Relaxed point defects in Sr3Rh2Bi3 (Cmcm)

Each is one defect in a periodic cell, named by the atoms that it adds and removes. Nearby atoms may have rearranged, and its site needn't be the most stable one. Unless it was free, the lattice is the bulk crystal's, which may come from another functional.

One Sr vacancy (Bi24Rh16Sr23), relaxed in r2SCAN+rVV10:
63
Lattice="-9.4699 0 0 0 11.7444 0 0 23.4889 -15.9838" pbc="T T T"
Bi -4.735 25.094 -15.446
Bi -7.095 31.018 -15.407
Bi -2.375 31.018 -15.407
Bi 0 25.18 -15.274
Rh -7.059 25.984 -14.406
Rh -2.411 25.984 -14.406
Rh 0 31.804 -14.376
Rh -4.735 31.82 -14.338
Sr -7.167 22.641 -14.171
Sr -2.303 22.641 -14.171
Sr -4.735 28.426 -14.205
Sr 0 28.447 -14.204
Sr -7.055 19.229 -11.988
Sr -2.415 19.229 -11.988
Bi 0 21.488 -11.988
Bi -4.735 21.62 -11.988
Sr -4.735 25.146 -11.988
Bi -7.214 27.32 -11.988
Bi -2.256 27.32 -11.988
Sr -4.735 16.681 -9.771
Sr 0 16.702 -9.772
Sr -7.167 22.641 -9.804
Sr -2.303 22.641 -9.804
Rh -7.059 14.24 -9.57
Rh -2.411 14.24 -9.57
Rh -4.735 20.075 -9.638
Rh 0 20.059 -9.599
Bi 0 13.435 -8.702
Bi -7.095 19.273 -8.569
Bi -2.375 19.273 -8.569
Bi -4.735 13.35 -8.53
Bi -4.735 21.859 -7.461
Bi -7.092 15.991 -7.409
Bi -2.378 15.991 -7.409
Bi 0 21.866 -7.432
Rh 0 15.138 -6.415
Rh -7.094 21.038 -6.381
Rh -2.375 21.038 -6.381
Rh -4.735 15.16 -6.341
Sr 0 18.532 -6.251
Sr -7.129 12.649 -6.25
Sr -2.341 12.649 -6.25
Sr -4.735 18.524 -6.244
Bi -7.107 7.772 -3.996
Bi -2.363 7.772 -3.996
Sr -4.735 10.097 -3.996
Sr 0 10.1 -3.996
Bi -4.735 13.621 -3.996
Bi 0 13.645 -3.996
Sr -7.096 15.965 -3.996
Sr -2.374 15.965 -3.996
Rh -4.735 3.416 -1.651
Sr -4.735 6.78 -1.748
Sr 0 6.787 -1.741
Sr -7.129 12.649 -1.742
Sr -2.341 12.649 -1.742
Rh 0 3.394 -1.577
Rh -7.094 9.294 -1.611
Rh -2.375 9.294 -1.611
Bi -7.092 4.247 -0.583
Bi -2.378 4.247 -0.583
Bi 0 10.122 -0.56
Bi -4.735 10.114 -0.531

One Rh vacancy (Bi24Rh15Sr24), relaxed in r2SCAN+rVV10:
63
Lattice="-9.4699 0 0 0 11.7444 0 0 23.4889 -15.9838" pbc="T T T"
Bi -4.735 25.116 -15.421
Bi 0 25.122 -15.385
Bi -7.101 30.985 -15.409
Bi -2.369 30.985 -15.409
Rh -4.735 31.818 -14.366
Rh 0 31.807 -14.369
Rh -7.094 25.939 -14.349
Rh -2.376 25.939 -14.349
Sr -7.107 22.577 -14.239
Sr -2.363 22.577 -14.239
Sr 0 28.447 -14.214
Sr -4.735 28.455 -14.209
Sr -7.1 19.267 -11.988
Sr -2.369 19.267 -11.988
Bi -4.735 21.609 -12.005
Bi 0 21.584 -11.997
Sr -4.735 25.137 -11.99
Sr 0 25.127 -11.971
Bi -7.1 27.454 -11.97
Bi -2.37 27.454 -11.97
Sr -7.107 22.583 -9.758
Sr -2.363 22.583 -9.758
Sr -4.735 16.731 -9.724
Sr 0 16.694 -9.741
Rh -7.11 14.238 -9.551
Rh -2.36 14.238 -9.551
Rh -4.735 20.119 -9.631
Rh 0 20.052 -9.623
Bi 0 13.293 -8.602
Bi -4.735 13.418 -8.556
Bi -7.091 19.244 -8.575
Bi -2.379 19.244 -8.575
Bi -7.128 16.036 -7.375
Bi -2.341 16.036 -7.375
Bi -4.735 21.877 -7.43
Bi 0 21.851 -7.447
Rh -4.735 15.186 -6.393
Rh -7.103 21.039 -6.388
Rh -2.367 21.039 -6.388
Sr -4.735 18.529 -6.254
Sr 0 18.556 -6.265
Sr -7.146 12.688 -6.245
Sr -2.324 12.688 -6.245
Bi -7.111 7.759 -4.009
Bi -2.359 7.759 -4.009
Sr -4.735 10.087 -4.014
Sr 0 10.12 -4.002
Bi -4.735 13.597 -4.017
Sr -7.044 15.954 -3.956
Sr -2.426 15.954 -3.956
Bi 0 13.635 -3.912
Sr -4.735 6.78 -1.752
Sr 0 6.767 -1.75
Sr -7.107 12.632 -1.753
Sr -2.363 12.632 -1.753
Rh -4.735 3.408 -1.647
Rh -7.099 9.265 -1.622
Rh -2.371 9.265 -1.622
Rh 0 3.423 -1.545
Bi -4.735 10.101 -0.579
Bi 0 10.085 -0.577
Bi -7.087 4.235 -0.546
Bi -2.383 4.235 -0.546

One Bi vacancy (Bi23Rh16Sr24), relaxed in r2SCAN+rVV10:
63
Lattice="-9.4699 0 0 0 11.7444 0 0 23.4889 -15.9838" pbc="T T T"
Bi -4.735 24.999 -15.419
Bi -7.106 30.995 -15.418
Bi -2.364 30.995 -15.418
Rh -4.735 31.803 -14.361
Rh 0 31.812 -14.369
Rh -6.904 26.075 -14.287
Rh -2.566 26.075 -14.287
Sr 0 28.407 -14.273
Sr -7.077 22.575 -14.246
Sr -2.393 22.575 -14.246
Sr -4.735 28.393 -14.225
Sr 0 25.148 -12.232
Sr -7.116 19.265 -11.999
Sr -2.354 19.265 -11.999
Bi -4.735 21.587 -11.99
Bi 0 21.615 -12.014
Sr -4.735 25.149 -11.967
Bi -7.136 27.493 -11.925
Bi -2.334 27.493 -11.925
Sr -7.109 22.585 -9.761
Sr -2.361 22.585 -9.761
Sr -4.735 16.725 -9.741
Sr 0 16.717 -9.714
Rh -7.089 14.202 -9.597
Rh -2.381 14.202 -9.597
Rh -4.735 20.077 -9.617
Rh 0 20.095 -9.619
Bi 0 13.353 -8.661
Bi -7.104 19.253 -8.574
Bi -2.366 19.253 -8.574
Bi -4.735 13.38 -8.538
Bi -7.085 15.968 -7.413
Bi -2.385 15.968 -7.413
Bi -4.735 21.848 -7.427
Bi 0 21.851 -7.418
Rh 0 15.119 -6.449
Rh -7.102 21.018 -6.383
Rh -2.368 21.018 -6.383
Rh -4.735 15.14 -6.32
Sr -7.101 12.64 -6.245
Sr -2.369 12.64 -6.245
Sr -4.735 18.512 -6.245
Sr 0 18.51 -6.244
Bi -7.095 7.752 -4.006
Bi -2.375 7.752 -4.006
Sr -4.735 10.095 -3.989
Sr 0 10.079 -3.983
Bi 0 13.641 -4.048
Sr -7.094 15.962 -3.991
Sr -2.376 15.962 -3.991
Bi -4.735 13.599 -3.941
Rh 0 3.548 -1.808
Sr 0 6.786 -1.759
Sr -4.735 6.727 -1.743
Sr -7.237 12.685 -1.66
Sr -2.233 12.685 -1.66
Rh -4.735 3.373 -1.597
Rh -7.112 9.25 -1.617
Rh -2.358 9.25 -1.617
Bi -7.149 4.153 -0.57
Bi -2.321 4.153 -0.57
Bi -4.735 10.076 -0.612
Bi 0 10.191 -0.555
